Relaxed structures: amorphous SiO2/HfO2 with an oxide layer of 75% V and 25% Al

Each slab has the added oxide between SiO2 below and HfO2 above. Learned potentials melted, quenched and relaxed it. DFT then relaxed only its middle, for up to 12 steps.

A slab (Al2Hf24O114Si24V6), relaxed in r2SCAN:
170
Lattice="10.5 0 0 0 10.5 0 0 0 30" pbc="T T F"
O 6.931 1.698 5.402
O 6.355 4.455 5.632
O 7.755 9.486 5.626
O 8.863 3.273 5.751
O 6.727 7.056 5.901
Si 7.271 3.165 6.046
O 9.401 7.14 5.989
Si 6.895 0.259 6.204
O 0.881 2.665 6.239
O 5.298 10.439 6.206
O 4.234 6.1 6.316
Si 8.002 7.991 6.288
Si 5.842 5.8 6.447
O 1.516 6.285 6.455
O 3.029 1.208 6.824
O 3.01 3.944 6.846
Si 10.006 3.238 6.888
Si 2.876 5.554 7.04
Si 10.464 6.344 6.995
Si 2.219 2.569 7.158
O 10.113 4.796 7.334
Si 4.367 0.51 7.409
O 7.133 3.147 7.659
O 7.339 0.576 7.762
O 8.03 8.326 7.873
O 6.109 5.636 8.034
O 9.803 2.257 8.207
O 5.075 1.674 8.312
O 10.271 7.116 8.419
O 4.183 9.731 8.372
Si 6.678 1.872 8.529
O 2.779 5.827 8.64
O 1.797 2.549 8.738
Si 8.895 7.682 9.078
Si 0.347 2.524 9.439
Si 6.167 6.486 9.421
O 5.475 7.955 9.628
O 7.765 6.649 9.734
Si 4.497 9.226 9.882
O 7.231 1.875 10.009
Si 3.516 5.412 10.129
O 9.229 8.856 10.123
O 10.345 3.889 10.158
O 5.152 5.506 10.232
O 0.464 1.399 10.566
O 3.155 8.915 10.753
O 5.219 10.408 10.756
O 3.177 3.996 10.864
O 0.78 7.675 11.137
O 2.992 6.421 11.245
Si 7.662 2.071 11.54
Si 9.574 4.289 11.516
Si 10.026 8.622 11.501
O 8.077 3.632 11.644
O 9.415 5.861 11.647
Si 2.317 7.807 11.606
Si 10.488 0.929 12.031
Si 5.031 0.821 12.081
O 8.89 1.186 12.072
O 3.835 1.879 12.05
O 0.269 9.88 12.124
O 6.39 1.639 12.424
Si 3.614 3.471 12.365
O 8.963 8.132 12.621
O 10.428 3.827 12.784
O 4.911 4.174 13.023
Si 9.014 6.576 13.059
O 2.308 7.938 13.232
O 0.823 1.507 13.273
O 4.753 10.338 13.351
O 2.42 3.583 13.49
O 7.636 5.973 13.562
Si 0.921 3.044 13.77
O 10.339 6.427 14.033
Hf 6.486 4.502 14.232
O 8.198 3.356 14.434
V 1.168 7.482 14.556
O 5.224 8.16 14.755
V 4.867 9.68 14.935
O 0.491 8.831 15.004
O 0.358 3.115 15.304
O 5.995 2.588 15.378
V 9.117 3.401 15.842
O 3.317 10.04 15.842
O 6.2 10.445 15.841
O 6.213 5.44 15.853
O 1.999 6.756 15.923
O 9.014 4.878 16.378
V 6.232 1.531 16.615
O 7.996 2.341 16.937
Al 3.244 6.275 17.006
O 3.944 4.696 17.098
Al 6.159 6.53 17.15
O 4.594 7.415 17.197
O 4.612 1.634 17.267
O 1.236 9.242 17.446
V 2.52 10.261 17.372
O 7.64 7.422 17.667
Hf 4.118 3.264 18.342
O 2.174 1.195 18.447
O 6.681 0.918 18.587
O 3.486 9.52 18.554
O 2.595 6.702 18.731
O 6.104 3.52 18.826
O 9.63 3.746 18.834
O 2.201 3.881 18.782
O 9.845 6.459 18.794
O 5.841 6.154 18.886
O 9.469 8.918 18.899
O 9.692 1.236 18.955
Hf 0.755 7.784 19.008
Hf 7.919 2.531 19.096
V 8 7.975 19.243
O 6.294 8.759 19.17
Hf 0.728 2.633 19.308
Hf 4.536 7.789 19.299
O 4.162 4.061 20.336
Hf 9.577 5.214 20.321
O 1.068 9.363 20.275
Hf 6.197 10.496 20.333
Hf 2.83 0.103 20.403
Hf 5.988 4.935 20.398
Hf 2.479 5.23 20.38
Hf 9.708 10.4 20.387
O 7.849 4.124 20.572
O 7.958 6.759 20.61
O 4.4 1.341 20.684
O 4.367 9.28 20.748
O 7.952 9.381 20.676
O 7.838 1.406 20.843
O 0.778 4.09 20.785
O 0.92 6.687 20.794
O 0.998 1.358 20.865
O 4.289 6.535 20.866
O 2.634 0.258 22.479
O 6.137 0.259 22.478
O 9.633 0.253 22.476
O 2.629 5.507 22.476
O 6.135 5.509 22.474
O 9.638 5.502 22.474
O 2.635 2.783 22.667
O 6.134 2.785 22.665
O 9.634 2.778 22.67
O 2.635 8.033 22.668
O 6.134 8.035 22.665
O 9.636 8.03 22.667
Hf 0.885 1.665 22.959
Hf 4.384 1.668 22.959
Hf 7.883 1.665 22.96
Hf 0.884 6.913 22.96
Hf 4.383 6.919 22.957
Hf 7.883 6.917 22.955
Hf 2.634 4.251 24.058
Hf 6.135 4.252 24.055
Hf 9.635 4.25 24.059
Hf 2.635 9.5 24.06
Hf 6.135 9.501 24.059
Hf 9.634 9.499 24.059
O 0.882 0.29 24.431
O 4.385 0.293 24.43
O 7.885 0.292 24.434
O 0.882 5.541 24.435
O 4.383 5.543 24.426
O 7.884 5.544 24.427
O 0.886 3.1 24.485
O 4.385 3.102 24.485
O 7.881 3.102 24.485
O 0.885 8.349 24.487
O 4.386 8.351 24.486
O 7.883 8.351 24.482

A slab (Al2Hf24O114Si24V6), relaxed in r2SCAN:
170
Lattice="10.5 0 0 0 10.5 0 0 0 30" pbc="T T F"
O 0.493 5.216 5.354
O 2.573 7.153 5.542
O 10.473 7.84 5.797
O 10.097 2.412 5.958
Si 1.056 6.641 5.98
O 5.292 7.533 6.062
O 3.752 9.564 6.094
O 7.954 8.522 6.207
Si 0.107 3.94 6.346
O 7.368 5.939 6.422
Si 3.743 7.962 6.394
O 5.491 1.182 6.561
Si 6.806 7.455 6.678
Si 9.496 8.738 6.75
O 10.063 10.273 6.684
O 2.925 1.389 6.833
Si 4.159 0.345 6.986
O 8.011 1.134 7.094
Si 9.605 1.288 7.066
O 1.523 3.655 7.051
O 6.892 3.44 7.215
O 9.396 4.462 7.284
Si 7.82 4.749 7.447
Si 6.64 1.864 7.492
O 1.114 6.364 7.572
Si 2.595 2.684 7.724
O 3.906 3.559 8.043
O 3.295 7.754 7.959
O 6.683 7.696 8.29
O 9.544 8.254 8.311
O 5.128 5.672 8.511
O 4.412 10.347 8.523
O 10.08 1.79 8.56
Si 2.109 6.927 8.704
O 7.615 5.301 8.966
O 6.284 1.548 9.057
O 2.072 2.208 9.16
Si 4.027 4.717 9.164
Si 6.416 6.373 9.174
O 2.723 5.641 9.472
Si 5.519 0.261 9.68
O 1.115 7.767 9.734
Si 0.618 2.119 9.796
Si 10.026 8.218 9.846
O 9.563 9.734 10.229
O 6.864 9.974 10.233
O 0.459 3.596 10.493
O 4.471 4.116 10.602
O 5.908 6.843 10.606
O 4.518 0.336 10.927
O 9.118 7.3 10.92
O 0.874 1.026 10.996
Si 8.259 10.235 11.055
O 8.611 1.263 11.5
Si 0.898 3.99 12.023
Si 5.444 7.074 12.128
Si 4.134 4.186 12.195
O 0.78 9.054 12.157
O 2.517 3.798 12.34
O 4.689 8.502 12.279
V 1.169 0.059 12.446
O 0.768 5.592 12.436
Si 8.373 7.658 12.364
O 8.161 9.257 12.367
Si 4.445 10.144 12.398
O 4.564 5.775 12.68
O 10.223 3.174 12.818
O 6.938 6.978 12.82
Si 9.23 1.857 12.938
O 2.904 10.496 12.894
O 5.083 3.223 13.048
O 5.583 0.358 13.252
O 10.322 0.709 13.45
O 9.279 7.099 13.604
Al 6.102 1.941 13.724
O 7.878 2.12 13.762
V 0.323 6.382 13.945
O 1.206 7.608 14.613
O 5.348 7.739 14.972
O 0.291 5.185 15.147
O 7.089 4.32 15.26
Hf 5.714 5.846 15.443
O 5.86 2.053 15.533
O 0.041 2.653 15.611
O 4.406 10.387 15.565
O 1.415 0.108 15.724
O 7.069 9.612 15.872
V 5.499 9.075 16.044
O 3.979 5.427 16.089
V 6.994 2.977 16.305
Al 0.023 1.118 16.41
Si 0.188 4.037 16.375
V 2.997 0.247 16.519
Hf 0.609 8.645 16.517
O 9.57 10.125 16.459
O 3.196 1.927 16.712
O 8.335 2.001 16.818
O 2.802 8.896 16.849
O 9.274 7.67 16.914
O 6.66 6.125 17.079
O 1.556 4.064 17.269
O 9.444 4.579 17.251
Hf 2.825 5.654 17.672
O 1.405 7.04 17.707
O 5.516 8.621 17.667
Hf 8.032 9.424 17.707
Hf 8.439 6.217 17.942
O 0.72 1.511 18.011
O 6.505 3.401 17.995
O 6.543 0.453 18.344
O 0.691 9.437 18.296
O 3.177 0.248 18.437
Hf 2.55 2.432 18.633
Hf 7.923 1.889 18.838
O 3.685 4.211 18.817
O 3.824 6.9 18.934
O 7.643 7.8 18.897
Hf 2.562 8.621 18.885
O 8.938 0.155 19.134
O 9.544 2.765 19.727
Hf 0.367 0.397 19.755
Hf 5.377 3.836 19.826
O 1.155 4.886 19.799
Hf 5.671 7.619 19.76
Hf 5.147 0.282 19.876
O 4.227 2.106 19.872
O 9.047 5.491 19.854
O 4.164 9.075 20.066
V 10.17 4.307 20.221
O 6.215 5.666 20.217
O 1.532 2.018 20.354
O 6.703 2.295 20.372
O 6.557 9.346 20.449
O 1.506 9.368 20.462
O 0.14 0.468 21.998
O 5.389 0.471 22.002
O 0.141 3.969 21.994
O 5.39 3.974 22.005
O 0.138 7.468 21.995
O 5.389 7.471 22.005
O 2.67 0.467 22.202
O 7.919 0.467 22.189
O 2.671 3.966 22.199
O 7.92 3.967 22.19
O 2.67 7.469 22.2
O 7.916 7.465 22.197
Hf 1.557 2.217 22.484
Hf 6.805 2.216 22.48
Hf 1.557 5.717 22.48
Hf 6.802 5.715 22.488
Hf 1.556 9.216 22.483
Hf 6.804 9.217 22.482
Hf 4.144 0.467 23.59
Hf 9.39 0.465 23.581
Hf 4.142 3.967 23.591
Hf 9.393 3.964 23.579
Hf 4.142 7.467 23.592
Hf 9.393 7.463 23.581
O 0.188 2.22 23.954
O 2.997 2.217 24.016
O 5.44 2.22 23.956
O 8.246 2.215 24.003
O 0.188 5.714 23.951
O 2.996 5.718 24.011
O 5.439 5.718 23.966
O 8.247 5.713 24.009
O 0.189 9.213 23.955
O 2.998 9.218 24.015
O 5.441 9.22 23.961
O 8.248 9.218 24.004

A slab (Al2Hf24O114Si24V6), relaxed in r2SCAN:
170
Lattice="10.5 0 0 0 10.5 0 0 0 30" pbc="T T F"
O 1.396 0.926 5.421
O 4.021 1.155 5.463
O 2.792 8.955 5.468
O 6.609 2.054 5.616
O 0.823 3.657 5.726
Si 2.76 0.124 5.881
O 9.337 1.757 5.868
O 4.261 6.503 5.918
O 4.731 3.863 5.991
Si 0.438 2.083 6.111
Si 5.057 2.26 6.149
O 1.676 6.366 6.315
Si 2.963 7.455 6.298
O 9.622 5.495 6.527
Si 7.914 2.068 6.621
Si 0.707 5.04 6.665
Si 5.08 5.308 6.716
O 6.716 5.609 6.729
O 8.079 3.522 7.325
Si 8.201 5.135 7.298
O 2.84 0.066 7.5
O 0.707 1.94 7.693
O 7.493 1.018 7.812
O 5.08 1.998 7.762
O 3.342 8.028 7.776
O 5.368 9.921 8.075
O 1.086 4.467 8.177
O 4.499 5.243 8.245
Si 3.788 9.513 8.269
Si 6.01 0.874 8.491
O 8.447 5.785 8.755
Si 0.792 3.009 8.896
O 9.67 8.132 9.661
O 9.99 2.455 9.834
Si 4.54 5.682 9.775
O 2.066 2.638 9.857
Si 9.324 6.53 9.903
O 3.614 9.4 9.869
O 5.977 1.673 9.957
O 5.171 7.171 10.01
O 0.266 5.829 10.23
O 3.001 5.758 10.296
O 5.556 4.557 10.35
O 8.226 0.246 10.571
O 1.567 8.043 10.654
Si 4.687 8.541 10.727
O 0.203 10.485 10.719
Si 9.569 1.195 10.812
Si 0.163 8.854 10.787
O 5.883 9.602 10.844
Si 5.622 3.012 10.874
Si 1.647 6.423 10.917
O 8.439 6.504 11.271
Si 2.594 2.396 11.397
O 4.151 2.852 11.495
Si 7.174 10.104 11.642
O 2.669 0.904 12.018
O 6.816 3.119 11.973
O 4.121 8.065 12.182
O 10.092 8.359 12.244
O 9.176 1.871 12.27
O 1.634 3.284 12.335
Si 8.684 7.596 12.445
O 7.593 8.767 12.433
O 1.663 6.108 12.483
O 6.872 0.683 12.802
Si 7.668 2.102 12.894
Al 1.849 4.645 13.324
Al 2.954 0.474 13.641
Si 4.243 8.226 13.76
O 8.472 6.829 13.854
O 1.635 9.912 14.115
O 4.401 9.86 14.091
O 3.395 4.185 14.266
O 7.638 2.598 14.435
O 5.664 7.745 14.455
O 3.013 7.73 14.669
O 3.132 1.589 14.982
O 1.175 4.883 15.021
V 7.196 6.812 15.047
O 6.914 5.154 15.435
O 0.201 8.216 15.445
V 1.639 8.83 15.436
V 2.631 4.43 15.727
O 6.911 10.025 15.722
V 5.412 9.591 15.769
V 7.245 3.461 15.954
O 7.806 7.494 16.32
O 3.593 5.732 16.425
O 4.622 0.356 16.579
O 1.88 10.465 16.64
V 2.976 1.214 16.677
O 2.284 3.081 16.841
O 5.87 3.057 16.826
O 8.556 3.354 16.93
O 5.025 8.167 16.933
O 2.309 7.982 17.133
Si 3.715 7.166 17.152
O 3.334 1.55 18.436
O 4.008 6.816 18.7
O 0.141 1.912 18.824
O 7.242 1.907 18.872
O 0.213 4.401 18.888
O 7.159 4.422 18.945
O 0.037 7.171 18.868
O 7.179 7.155 18.95
O 0.08 9.647 18.936
O 7.14 9.626 18.943
Hf 5.575 3.153 19.045
O 3.702 4.133 18.984
Hf 1.839 3.107 19.136
O 3.639 9.379 19.081
Hf 8.94 3.096 19.151
Hf 1.705 8.416 19.167
Hf 5.498 8.334 19.311
Hf 8.864 8.32 19.316
Hf 3.613 0.412 20.392
Hf 7.149 0.538 20.383
Hf 0.139 0.56 20.403
O 5.266 1.626 20.366
Hf 3.708 5.612 20.419
Hf 0.169 5.757 20.379
Hf 7.17 5.762 20.448
O 2.004 6.87 20.438
O 1.962 1.662 20.584
O 8.917 1.662 20.663
O 5.382 6.895 20.743
O 5.455 4.34 20.842
O 1.912 4.369 20.844
O 8.94 4.371 20.82
O 8.919 6.907 20.761
O 1.83 9.632 20.866
O 5.436 9.649 20.898
O 8.883 9.631 20.881
O 0.156 0.269 22.536
O 3.666 0.269 22.538
O 7.155 0.27 22.539
O 0.16 5.52 22.536
O 3.664 5.518 22.537
O 7.158 5.52 22.537
O 0.16 2.989 22.725
O 3.662 2.988 22.727
O 7.164 2.989 22.729
O 0.156 8.24 22.739
O 3.659 8.24 22.736
O 7.154 8.238 22.738
Hf 1.912 4.103 23.014
Hf 5.412 4.106 23.014
Hf 8.911 4.104 23.015
Hf 1.908 9.351 23.02
Hf 5.407 9.356 23.026
Hf 8.904 9.352 23.023
Hf 0.158 1.516 24.119
Hf 3.66 1.517 24.121
Hf 7.16 1.518 24.123
Hf 0.157 6.763 24.126
Hf 3.658 6.764 24.125
Hf 7.154 6.764 24.127
O 1.908 0.217 24.492
O 5.408 0.221 24.502
O 8.905 0.218 24.495
O 1.909 2.659 24.539
O 5.411 2.664 24.54
O 8.913 2.662 24.545
O 1.908 5.464 24.492
O 5.409 5.466 24.496
O 8.908 5.466 24.494
O 1.908 7.907 24.548
O 5.405 7.911 24.555
O 8.904 7.908 24.55

A slab (Al2Hf24O114Si24V6), relaxed in r2SCAN:
170
Lattice="10.5 0 0 0 10.5 0 0 0 30" pbc="T T F"
O 1.267 0.123 5.418
O 0.49 7.967 5.523
O 6.557 0.323 5.612
O 2.345 2.781 5.59
O 3.813 0.568 5.73
O 9.202 10.196 5.659
O 9.549 5.747 5.911
Si 2.338 1.19 6.048
O 5.148 8.707 6.019
Si 0.176 9.542 5.99
O 1.743 5.409 6.075
O 7.135 4.186 6.236
O 4.388 4.452 6.303
Si 0.481 6.482 6.308
O 7.004 6.656 6.332
Si 5.132 10.328 6.275
Si 2.765 4.144 6.445
Si 7.849 10.387 6.543
Si 8.097 5.47 6.612
Si 6.256 7.944 6.95
Si 5.749 4.013 7.127
O 7.51 8.94 7.214
O 1.971 1.234 7.631
O 0.181 9.492 7.604
O 5.652 2.505 7.681
O 7.8 0.941 7.805
O 5.297 0.058 7.901
O 0.517 6.892 7.882
O 2.685 3.723 8.015
O 8.501 5.274 8.187
O 5.387 7.601 8.281
Si 6.307 1.23 8.452
O 5.978 4.854 8.517
Si 0.326 8.301 8.673
Si 2.272 2.344 8.761
Si 7.354 5.176 9.323
O 1.639 8.688 9.558
O 9.625 8.038 9.731
O 3.364 1.664 9.752
O 1.135 2.934 9.808
Si 5.633 7.368 9.836
O 6.402 1.253 10.049
O 7.047 6.583 10.05
O 4.401 6.543 10.444
O 7.762 4.111 10.451
O 5.87 8.773 10.603
O 2.487 4.923 11.125
Si 1.792 8.915 11.161
Si 3.189 1.261 11.33
Si 1.532 3.603 11.263
Si 9.636 7.97 11.365
O 2.614 10.257 11.477
Si 3.307 6.235 11.592
Si 6.175 1.233 11.664
O 2.446 7.586 11.797
O 0.313 8.997 11.825
O 8.257 8.52 11.915
O 4.622 1.377 12.011
O 2.26 2.377 12.04
Si 7.337 4.004 12.021
O 9.919 6.498 11.973
Si 6.7 8.846 12
O 0.29 4.051 12.153
O 6.983 2.468 12.283
O 6.133 5.029 12.317
O 6.646 10.392 12.431
Si 9.928 5.175 12.933
O 8.468 4.503 13.024
O 4.011 6.026 13.041
O 6.048 7.72 12.965
Si 5.593 6.196 13.293
O 10.294 5.435 14.471
O 6.14 5.984 14.83
O 8.863 10.486 14.842
O 8.54 7.622 14.857
O 3.6 9.395 14.903
O 7.242 2.456 15.042
O 3.268 1.62 15.082
O 2.542 6.646 15.084
O 0.62 8.886 15.091
O 9.849 2.739 15.449
Al 2.29 8.377 15.351
V 9.477 9.033 15.482
V 8.506 1.675 15.572
O 5.696 0.321 15.815
V 7.405 6.702 15.821
V 4.119 0.214 15.899
O 1.78 4.238 16.028
V 2.597 2.664 16.316
Hf 10.219 4.541 16.262
V 2.256 6.144 16.694
O 8.292 5.549 16.811
O 6.804 7.851 16.816
O 0.604 6.192 17.107
O 2.479 8.029 17.081
O 9.182 8.987 17.124
O 1.503 1.758 17.168
O 8.341 1.407 17.27
O 3.844 2.665 17.416
O 3.614 10.4 17.597
O 3.437 5.455 17.708
O 9.884 4.039 18.377
Hf 7.837 8.517 18.723
O 6.58 10.237 18.817
O 1.265 10.316 18.831
Hf 2.777 1.442 18.927
O 6.859 6.663 18.942
Hf 2.646 8.764 18.96
O 7.188 3.335 19.095
Hf 7.944 1.316 19.174
O 2.072 3.474 19.167
Hf 8.307 5.139 19.16
O 2.029 6.779 19.335
O 9.305 7.163 19.322
Al 2.815 5.099 19.413
O 4.477 8.198 19.69
O 8.949 9.955 19.686
O 4.572 1.886 19.837
O 9.603 1.823 20.191
O 4.418 5.02 20.202
O 3.394 10.308 20.161
Hf 0.367 3.421 20.265
Hf 5.6 6.762 20.45
Hf 5.349 10.26 20.408
Hf 0.21 0.009 20.456
Hf 5.695 3.365 20.454
Hf 0.378 6.73 20.487
O 9.611 5.016 20.701
O 6.768 1.47 20.943
O 1.532 1.616 20.857
O 1.191 8.629 20.861
O 6.743 8.55 20.889
O 1.635 5.067 20.966
O 6.911 5.1 20.95
O 0.362 3.325 22.568
O 5.608 3.331 22.574
O 0.353 6.829 22.572
O 5.605 6.825 22.559
O 0.355 10.319 22.574
O 5.608 10.32 22.567
O 2.886 3.323 22.767
O 8.134 3.327 22.762
O 2.879 6.825 22.76
O 8.132 6.827 22.771
O 2.883 10.323 22.762
O 8.133 10.328 22.775
Hf 1.77 1.573 23.053
Hf 7.021 1.577 23.058
Hf 1.769 5.074 23.051
Hf 7.018 5.078 23.052
Hf 1.765 8.574 23.056
Hf 7.02 8.576 23.052
Hf 4.356 6.824 24.144
Hf 4.354 10.322 24.149
Hf 4.354 3.324 24.156
Hf 9.605 3.327 24.151
Hf 9.603 6.826 24.159
Hf 9.606 10.326 24.161
O 0.399 1.576 24.524
O 5.647 1.574 24.525
O 0.398 5.078 24.524
O 5.648 5.081 24.524
O 0.397 8.577 24.534
O 5.647 8.571 24.52
O 3.208 1.572 24.58
O 8.459 1.583 24.585
O 3.207 5.076 24.577
O 8.456 5.075 24.581
O 3.207 8.574 24.576
O 8.456 8.577 24.586

A slab (Al2Hf24O114Si24V6), relaxed in r2SCAN:
170
Lattice="10.5 0 0 0 10.5 0 0 0 30" pbc="T T F"
O 7.506 3.908 5.344
O 5.923 6.235 5.534
O 10.264 2.8 5.622
Si 8.931 3.667 6.13
Si 6.281 4.722 6.105
O 4.933 3.802 6.177
O 3.517 6.931 6.163
O 5.306 8.948 6.176
O 1.143 0.468 6.252
O 2.437 2.69 6.258
O 9.44 5.187 6.44
Si 5.055 7.336 6.399
O 4.754 1.205 6.47
Si 0.943 2.064 6.537
O 1.452 8.335 6.658
Si 3.985 2.627 6.806
O 1.377 5.684 6.983
Si 4.836 10.209 7.134
Si 2.263 7.018 7.166
Si 1.723 9.815 7.237
O 8.547 2.899 7.513
O 6.855 5.044 7.595
O 3.308 9.922 7.562
Si 10.419 5.594 7.661
O 5.298 7.05 7.987
O 0.447 2.175 8.107
O 3.798 2.827 8.411
O 10.167 6.987 8.438
O 5.816 10.239 8.44
Si 6.586 6.3 8.579
O 7.691 7.498 8.644
Si 9.658 3 8.692
O 2.628 7.058 8.746
O 1.031 9.946 8.658
O 10.247 4.505 8.844
Si 9.036 7.378 9.541
Si 5.953 0.283 9.984
Si 3.733 2.416 9.957
O 9.374 2.326 10.08
O 6.316 5.707 10.066
O 9.474 8.824 10.097
Si 0.464 9.509 10.106
O 2.494 1.431 10.249
O 5.042 1.57 10.289
Si 2.417 7.121 10.336
O 7.37 0.871 10.524
O 8.756 6.19 10.666
O 1.408 8.33 10.707
O 3.595 3.713 10.926
O 1.848 5.701 10.876
O 5.543 9.5 10.86
O 0.363 0.33 11.042
O 3.86 7.423 11.001
Si 8.18 2.14 11.133
O 7.523 3.64 11.105
Si 7.467 5.26 11.111
Si 1.381 1.551 11.419
O 1.098 3.179 11.528
Si 2.265 4.335 11.643
Si 4.522 8.67 11.773
O 3.346 9.599 12.335
O 8.802 1.843 12.592
O 7.099 5.617 12.665
O 1.908 1.196 12.899
O 5.435 8.078 12.991
O 2.584 4.761 13.202
Si 2.557 10.355 13.528
O 0.278 6.163 13.64
O 8.618 7.733 13.686
Si 8.551 1.082 14.012
O 9.385 10.251 14.18
O 6.988 1.05 14.309
O 1.498 9.441 14.281
V 6.998 5.247 14.363
V 1.41 5.061 14.535
O 3.653 0.381 14.566
O 6.485 3.719 14.574
V 9.531 6.857 14.613
O 0.621 3.722 14.707
V 5.126 7.864 14.69
O 3.575 7.65 14.874
O 8.556 5.475 15.161
O 5.93 6.315 15.171
Al 0.095 9.632 15.217
O 9.062 2.021 15.359
O 5.598 9.341 15.485
Si 4.453 -0.001 15.889
O 10.257 7.971 15.894
Hf 6.794 2.11 16.03
O 1.411 5.846 16.128
O 5.043 1.409 16.385
O 0.169 0.135 16.726
V 9.64 1.517 17.009
O 3.645 9.79 17.064
O 7.847 0.767 17.203
O 7.287 3.638 17.208
Al 0.709 7.083 17.213
O 0.04 2.849 17.45
O 1.546 8.19 18.307
O 10.097 6.273 18.355
O 6.074 6.217 18.626
O 5.882 8.875 18.75
O 9.172 8.854 18.706
O 2.184 0.383 18.939
O 5.648 0.828 18.887
O 9.478 1.013 18.892
O 2.38 3.263 18.859
O 5.125 3.737 18.916
Hf 7.144 4.572 18.906
O 2.362 5.634 18.873
Hf 0.517 4.45 18.982
Hf 4.102 9.938 18.961
Hf 7.49 10.055 19.027
Hf 0.428 9.836 19.097
O 9.09 3.999 19.268
V 3.651 4.35 19.554
O 3.834 8.274 20.146
Hf 2.125 7.164 20.215
Hf 9.249 7.258 20.211
Hf 5.875 7.356 20.176
Hf 2.101 1.797 20.364
Hf 5.54 2.064 20.396
Hf 9.091 2.285 20.433
O 0.494 3.079 20.525
O 7.179 3.18 20.457
O 7.567 8.457 20.52
O 0.473 8.387 20.572
O 7.503 0.693 20.727
O 3.972 5.729 20.708
O 0.457 5.792 20.724
O 7.593 5.922 20.663
O 0.466 0.54 20.827
O 3.94 0.619 20.787
O 3.754 3.174 20.873
O 2.207 1.737 22.428
O 5.708 1.741 22.428
O 9.208 1.736 22.43
O 2.206 6.985 22.412
O 5.703 6.989 22.412
O 9.21 6.985 22.416
O 2.207 4.455 22.613
O 5.708 4.46 22.615
O 9.211 4.455 22.611
O 2.206 9.71 22.62
O 5.708 9.714 22.623
O 9.206 9.71 22.619
Hf 0.457 0.324 22.911
Hf 3.957 0.324 22.91
Hf 7.458 0.325 22.913
Hf 0.459 5.572 22.894
Hf 3.957 5.571 22.894
Hf 7.46 5.572 22.892
Hf 2.208 2.987 24.011
Hf 5.709 2.989 24.01
Hf 9.21 2.989 24.01
Hf 2.206 8.231 24.001
Hf 5.706 8.232 24.001
Hf 9.207 8.233 24.003
O 0.46 1.69 24.387
O 3.958 1.69 24.386
O 7.458 1.692 24.387
O 0.457 4.134 24.429
O 3.956 4.133 24.427
O 7.461 4.134 24.425
O 0.46 6.936 24.371
O 3.955 6.934 24.369
O 7.455 6.937 24.365
O 0.455 9.377 24.433
O 3.955 9.376 24.431
O 7.458 9.378 24.434
